Relaxed structures: Fm-3m Pt(111) on Cmc21 WP2(010)

15 cells of Pt(111) on 6 of WP2(010), with [10-1] along [20-1]; the film is strained by −2.1% and −4.0% in the plane and +4.1% along its normal. The learned potential PET-MAD placed the film on the substrate, for up to three pairs of terminations. DFT then relaxed up to 6 Å on each side of the interface, with the rest of the substrate held and the rest of the film rigid, and the same atoms of each slab alone.

The interface (P72Pt90W36), relaxed in r2SCAN+rVV10:
198
Lattice="6.3431 4.9722 0 -6.3431 9.9445 0 0 0 43.2" pbc="T T F"
P -1.582 3.789 6.944
P 1.59 3.789 6.944
P 4.761 3.789 6.944
P -4.754 8.761 6.944
P -1.582 8.761 6.944
P 1.59 8.761 6.944
P -1.582 5.537 8.312
P 1.59 5.537 8.312
P 4.761 5.537 8.312
P -4.754 10.509 8.312
P -1.582 10.509 8.312
P 1.59 10.509 8.312
W 0.004 2.5 8.352
W 3.175 2.5 8.352
W -3.168 7.472 8.352
W 0.004 7.472 8.352
W 3.175 7.472 8.352
W 0.004 12.445 8.352
P -1.582 3.082 10.087
P 1.59 3.082 10.087
P -4.753 8.055 10.087
P -1.582 8.055 10.087
P 1.59 8.055 10.087
P -1.582 13.027 10.087
W -3.168 4.971 10.249
W 0.003 4.971 10.249
W 3.175 4.971 10.249
W -6.34 9.944 10.249
W -3.168 9.944 10.249
W 0.003 9.944 10.249
P 1.588 1.459 11.485
P -1.583 6.431 11.485
P 1.588 6.431 11.485
P 4.76 6.431 11.485
P -1.583 11.403 11.485
P 1.588 11.403 11.485
P 0 3.981 12.577
P 3.172 3.981 12.577
P -3.172 8.953 12.577
P 0 8.953 12.577
P 3.172 8.953 12.577
P 0 13.925 12.577
W 1.586 2.482 13.775
W -1.586 7.454 13.775
W 1.586 7.455 13.775
W 4.757 7.455 13.775
W -1.586 12.427 13.775
W 1.586 12.427 13.775
P 0 0.583 14.04
P -3.172 5.555 14.04
P 0 5.555 14.04
P 3.172 5.555 14.04
P -3.172 10.527 14.04
P 0 10.527 14.04
P 0 3.069 15.59
P 3.172 3.069 15.59
P -3.172 8.041 15.59
P 0 8.041 15.59
P 3.172 8.041 15.59
P 0 13.013 15.59
W -1.586 4.968 15.855
W 1.586 4.968 15.855
W 4.757 4.968 15.855
W -4.757 9.941 15.855
W -1.586 9.941 15.855
W 1.586 9.941 15.855
P 0 1.495 17.053
P -3.172 6.467 17.053
P 0 6.467 17.053
P 3.172 6.467 17.053
P -3.172 11.439 17.053
P 0 11.439 17.053
P -1.583 3.967 18.149
P 1.587 3.954 18.14
P 4.756 3.958 18.144
P -4.761 8.92 18.134
P -1.583 8.917 18.133
P 1.585 8.937 18.142
W 0 2.482 19.37
W -3.177 7.439 19.372
W 0.006 7.442 19.357
W 3.175 7.459 19.36
W -3.167 12.422 19.373
W -0.002 12.417 19.362
P -1.595 5.53 19.628
P 1.591 5.542 19.59
P 4.748 5.558 19.578
P -4.76 10.52 19.565
P -1.581 10.521 19.561
P 1.605 10.509 19.613
P -1.622 3.125 21.212
P 1.582 3.109 21.204
P -4.765 8.053 21.189
P -1.58 8.053 21.155
P 1.612 8.109 21.174
P -1.579 13.064 21.224
W 0.002 0.027 21.337
W -3.191 9.907 21.321
W 0.009 9.941 21.341
W -3.16 4.995 21.432
W 0.015 4.995 21.383
W 3.183 4.983 21.354
P 1.632 1.39 22.512
P 1.617 6.421 22.493
P -1.649 11.319 22.509
P -1.442 6.5 22.635
P 4.851 6.483 22.615
P 1.306 11.444 22.643
Pt 4.309 3.384 23.831
Pt 1.778 4.402 23.961
Pt -3.264 6.367 24.085
Pt 3.466 8.696 24.094
Pt -3.637 9.07 24.117
Pt -6.197 9.961 24.189
Pt 0.914 9.668 24.273
Pt -0.352 2.691 24.37
Pt -1.139 8.025 24.386
Pt -0.713 5.285 24.483
Pt 0.496 12.395 24.547
Pt 2.218 1.819 24.612
Pt 3.916 5.936 24.64
Pt 1.396 7.056 24.602
Pt -1.598 10.681 24.661
Pt -1.782 6.596 26.748
Pt -4.263 7.61 26.727
Pt 2.466 9.93 26.668
Pt 1.168 2.995 26.822
Pt -1.365 3.948 26.806
Pt 3.289 4.603 26.847
Pt 0.35 8.29 26.834
Pt -4.736 10.234 26.796
Pt -0.522 13.584 26.757
Pt 0.769 5.61 26.883
Pt 5.442 6.269 26.873
Pt 2.901 7.289 26.884
Pt -2.189 9.252 26.854
Pt -0.048 10.935 26.917
Pt -2.62 11.943 26.887
Pt -2.335 5.15 29.148
Pt -5.282 8.781 29.149
Pt 0.636 1.491 29.201
Pt 2.743 3.154 29.204
Pt 0.206 4.152 29.199
Pt 4.87 4.805 29.197
Pt 2.323 5.811 29.228
Pt -0.228 6.809 29.203
Pt 4.443 7.47 29.218
Pt -2.759 7.79 29.157
Pt 1.904 8.47 29.185
Pt -0.634 9.454 29.217
Pt -3.179 10.438 29.212
Pt 1.495 11.109 29.186
Pt -1.055 12.111 29.219
Pt -0.297 2.649 31.549
Pt 1.817 4.307 31.549
Pt -0.72 5.301 31.549
Pt 3.932 5.964 31.549
Pt -3.257 6.296 31.549
Pt 1.395 6.959 31.549
Pt -1.143 7.953 31.549
Pt 3.509 8.616 31.549
Pt -3.68 8.948 31.549
Pt 0.972 9.611 31.549
Pt -6.217 9.942 31.549
Pt -1.566 10.605 31.549
Pt -4.103 11.6 31.549
Pt 0.549 12.262 31.549
Pt -1.988 13.257 31.549
Pt 1.254 2.871 33.9
Pt -1.283 3.865 33.9
Pt 3.369 4.529 33.9
Pt 0.832 5.523 33.9
Pt 5.483 6.186 33.9
Pt -1.706 6.517 33.9
Pt 2.946 7.18 33.9
Pt -4.243 7.512 33.9
Pt 0.409 8.175 33.9
Pt -2.129 9.169 33.9
Pt 2.523 9.832 33.9
Pt -4.666 10.164 33.9
Pt -0.014 10.827 33.9
Pt -2.551 11.821 33.9
Pt -0.437 13.478 33.9
Pt 0.69 1.442 36.295
Pt 2.805 3.099 36.295
Pt 0.267 4.093 36.295
Pt 4.919 4.756 36.295
Pt -2.27 5.088 36.295
Pt 2.382 5.751 36.295
Pt -0.156 6.745 36.295
Pt 4.496 7.408 36.295
Pt -2.693 7.74 36.295
Pt 1.959 8.403 36.295
Pt -5.23 8.734 36.295
Pt -0.578 9.397 36.295
Pt -3.116 10.391 36.295
Pt 1.536 11.054 36.295
Pt -1.001 12.049 36.295

The strained slab of Fm-3m Pt(111) alone (Pt90), relaxed in r2SCAN+rVV10:
90
Lattice="6.3431 4.9722 0 -6.3431 9.9445 0 0 0 25.6" pbc="T T F"
Pt 0.55 1.589 6.856
Pt 2.664 3.247 6.857
Pt 0.127 4.241 6.857
Pt 4.779 4.904 6.857
Pt -2.41 5.235 6.857
Pt 2.241 5.898 6.858
Pt -0.296 6.893 6.857
Pt 4.356 7.556 6.858
Pt -2.833 7.887 6.857
Pt 1.818 8.55 6.858
Pt -5.37 8.882 6.856
Pt -0.719 9.545 6.857
Pt -3.256 10.539 6.857
Pt 1.395 11.202 6.856
Pt -1.142 12.196 6.857
Pt -0.013 2.851 9.256
Pt 2.101 4.508 9.257
Pt -0.436 5.503 9.256
Pt 4.216 6.166 9.257
Pt -2.973 6.497 9.257
Pt 1.679 7.16 9.258
Pt -0.859 8.155 9.257
Pt 3.793 8.818 9.257
Pt -3.396 9.149 9.257
Pt 1.255 9.812 9.256
Pt -5.933 10.143 9.256
Pt -1.282 10.807 9.257
Pt -3.819 11.801 9.257
Pt 0.832 12.464 9.256
Pt -1.705 13.458 9.257
Pt 0.067 1.502 11.63
Pt 2.181 3.159 11.631
Pt -0.356 4.154 11.63
Pt 4.295 4.817 11.631
Pt -2.893 5.148 11.63
Pt 1.758 5.811 11.631
Pt -0.779 6.806 11.63
Pt 3.873 7.469 11.63
Pt -3.316 7.8 11.631
Pt 1.335 8.463 11.631
Pt -1.202 9.457 11.631
Pt -3.739 10.452 11.63
Pt 0.912 11.115 11.63
Pt -1.625 12.109 11.631
Pt 0.489 13.767 11.63
Pt 0.033 0.124 14.015
Pt 2.148 1.782 14.015
Pt -0.39 2.776 14.015
Pt 4.262 3.439 14.015
Pt 1.725 4.433 14.015
Pt -0.813 5.428 14.015
Pt 3.839 6.091 14.015
Pt -3.35 6.422 14.015
Pt 1.302 7.085 14.015
Pt -1.235 8.08 14.015
Pt 3.416 8.743 14.015
Pt -3.773 9.074 14.015
Pt 0.879 9.737 14.015
Pt -1.658 10.732 14.015
Pt 0.456 12.389 14.015
Pt 1.162 2.998 16.365
Pt -1.376 3.992 16.365
Pt 3.276 4.655 16.365
Pt 0.739 5.649 16.365
Pt 5.39 6.312 16.365
Pt -1.798 6.644 16.365
Pt 2.853 7.307 16.365
Pt -4.336 7.638 16.365
Pt 0.316 8.301 16.365
Pt -2.221 9.296 16.365
Pt 2.43 9.959 16.365
Pt -4.759 10.29 16.365
Pt -0.107 10.953 16.365
Pt -2.644 11.948 16.365
Pt -0.53 13.605 16.365
Pt 0.597 1.568 18.76
Pt 2.712 3.225 18.76
Pt 0.175 4.22 18.76
Pt 4.826 4.883 18.76
Pt -2.363 5.214 18.76
Pt 2.289 5.877 18.76
Pt -0.248 6.872 18.76
Pt 4.403 7.535 18.76
Pt -2.786 7.866 18.76
Pt 1.866 8.529 18.76
Pt -5.323 8.861 18.76
Pt -0.671 9.524 18.76
Pt -3.208 10.518 18.76
Pt 1.443 11.181 18.76
Pt -1.094 12.175 18.76
